Relaxed surfaces of Na2Si4O9 (C2/m)

Miller indices refer to the conventional cell with roughly a = 5.0 Å, b = 14.7 Å, c = 11.6 Å, beta = 100.9°. A slab's termination, or an adsorbate's site, needn't be the most stable one. Unless it was free, the lattice is the bulk crystal's, which may come from another functional.

A (010) slab (8 Na, 36 O and 16 Si atoms), relaxed in r2SCAN:
60
Lattice="5.0602 0 0 2.2252 11.3796 0 0 0 27.416" pbc="T T F"
Na 4.826 4.71 7.445
Na 2.46 6.67 7.445
O 2.478 4.487 7.682
O 4.807 6.892 7.682
O 0 0 7.81
O 3.224 1.921 7.962
O 0.682 2.594 7.984
O 6.603 8.786 7.984
O 4.061 9.459 7.962
Si 4.685 1.445 8.44
Si 2.195 3.122 8.411
Si 5.09 8.258 8.411
Si 2.6 9.935 8.44
O 4.724 1.335 10.036
O 2.238 3.228 10.039
O 5.047 8.152 10.039
O 2.562 10.045 10.036
Si 4.684 1.441 11.636
Si 2.602 9.939 11.636
Si 2.189 3.115 11.662
Si 5.097 8.264 11.662
O 3.224 1.924 12.109
O 0.683 2.587 12.075
O 6.603 8.793 12.075
O 4.061 9.455 12.109
O 0 0 12.261
O 2.453 4.476 12.427
O 4.833 6.904 12.427
Na 4.819 4.65 12.656
Na 2.467 6.73 12.656
Na 2.289 4.65 14.76
Na 4.997 6.73 14.76
O 4.983 4.476 14.989
O 2.303 6.904 14.989
O 2.53 0 15.155
O 0.694 1.924 15.307
O 3.213 2.587 15.341
O 4.073 8.793 15.341
O 6.591 9.455 15.307
Si 2.154 1.441 15.78
Si 4.719 3.115 15.754
Si 2.567 8.264 15.754
Si 5.132 9.939 15.78
O 2.194 1.335 17.38
O 4.768 3.228 17.377
O 2.517 8.152 17.377
O 5.092 10.045 17.38
Si 2.155 1.445 18.976
Si 4.725 3.122 19.005
Si 2.56 8.258 19.005
Si 5.13 9.935 18.976
O 3.213 2.594 19.432
O 4.073 8.786 19.432
O 0.694 1.921 19.454
O 6.591 9.459 19.454
O 2.53 0 19.606
O 5.008 4.487 19.734
O 2.277 6.892 19.734
Na 2.296 4.71 19.971
Na 4.99 6.67 19.971

A (001) slab (4 Na, 18 O and 8 Si atoms), relaxed in r2SCAN:
30
Lattice="5.0602 0 0 2.5301 7.3494 0 0 0 24.113" pbc="T T F"
Na 2.548 2.738 7.457
Na 5.078 4.611 7.457
O 5.302 2.394 7.58
O 2.772 4.956 7.58
O 0.019 0 8.792
Si 5.024 1.622 8.93
Si 2.494 5.728 8.93
O 3.51 2.029 9.459
O 6.041 5.32 9.459
O 0.992 2.06 10.135
O 3.522 5.289 10.135
Si 2.455 1.597 10.617
Si 4.985 5.753 10.617
O 2.496 0 10.732
O 2.835 2.229 12.057
O 5.365 5.121 12.057
O 3.174 0 13.381
Si 3.215 1.597 13.496
Si 5.745 5.753 13.496
O 4.678 2.06 13.978
O 2.148 5.289 13.978
O 2.159 2.029 14.654
O 4.689 5.32 14.654
Si 0.646 1.622 15.183
Si 3.176 5.728 15.183
O 0.59 0 15.321
O 5.428 2.394 16.533
O 2.898 4.956 16.533
Na 3.122 2.738 16.656
Na 5.652 4.611 16.656

A (11-1) slab (12 Na, 54 O and 24 Si atoms), relaxed in r2SCAN with the first 35 atoms held:
90
Lattice="7.7727 0 0 -0.9228 11.691 0 0 0 28.8321" pbc="T T F"
Na 1.635 7.312 11.884
O 6.87 3.797 12.006
O 1.369 2.436 12.108
O 0.746 9.468 12.067
O 1.424 5.107 12.346
Si 4.6 9.001 12.434
Si 0.602 3.787 12.637
O 3.778 7.681 12.725
O 4.457 3.32 13.004
O 3.834 10.352 12.963
O 6.105 8.991 13.065
Na 3.568 5.476 13.187
Si -0.104 9.243 13.462
O 4.012 0.93 14.156
O 0.555 8.04 14.249
O 0.469 3.619 14.272
O -0.009 10.662 14.28
Si 3.817 11.188 14.339
Si 4.493 2.459 14.378
Na 0.756 5.867 14.849
O 5.325 11.438 14.818
O 6.004 2.447 14.91
Na 2.8 8.018 14.879
Si 6.835 11.426 15.35
Si 7.511 2.697 15.389
O 3.564 3.223 15.448
O 3.001 5.845 15.479
O 3.087 10.266 15.456
O 0.467 1.264 15.572
Si 3.66 4.642 16.266
Na -0.012 8.409 16.541
O 5.223 4.894 16.663
O 6.871 10.565 16.724
O -0.279 3.533 16.765
O -0.223 6.204 17.003
Na 3.835 6.222 7.103
O 0.396 8.237 7.496
O 5.852 6.589 7.876
O 3.496 4.379 8.225
Si 6.741 7.807 8.265
O 5.803 9.159 8.419
O 5.248 2.289 8.828
Si 1.252 8.127 8.92
O 2.453 7.109 8.989
Si 3.977 3.286 9.225
Na 1.484 5.019 9.151
O 4.897 11.507 9.339
O 1.573 9.596 9.594
O -0.136 7.556 9.703
Si 5.547 10.067 9.72
Si 6.182 1.327 9.774
O 0.035 1.678 9.848
O 2.615 2.492 9.765
Na 4.496 6.448 9.792
O 6.936 10.509 10.37
O 4.635 4.058 10.582
Si 1.507 1.695 10.651
Si 0.71 10.371 10.726
O 4.71 9.2 10.798
O 2.111 0.214 10.906
O 5.605 1.644 11.282
Si 5.422 3.193 11.709
Si 2.946 10.029 17.097
Si 6.739 4.904 17.307
O 2.042 8.759 17.351
O 4.489 9.84 17.6
O 2.886 4.28 17.698
Na 1.899 6.547 17.81
O 2.37 11.392 17.801
O 6.274 0.643 17.96
Si 5.811 10.689 18.004
O 6.707 4.697 18.945
O 2.469 1.846 19.003
O 4.786 2.967 19.043
Si 3.1 3.314 18.971
Si 5.63 1.431 19.183
Si 3.041 0.289 19.302
O 6.476 10.264 19.346
Na 0.816 9.027 19.636
O 4.557 0.555 19.96
O 1.732 6.711 20.028
O 6.763 2.197 20.081
Si 6.097 3.745 20.063
O 2.686 4.176 20.267
O 1.288 11.143 20.306
Na 0.247 0.168 20.736
Si 2.294 5.614 20.96
O 5.684 4.312 21.426
O 2.585 5.639 22.473
Na 4.547 5.009 23.05
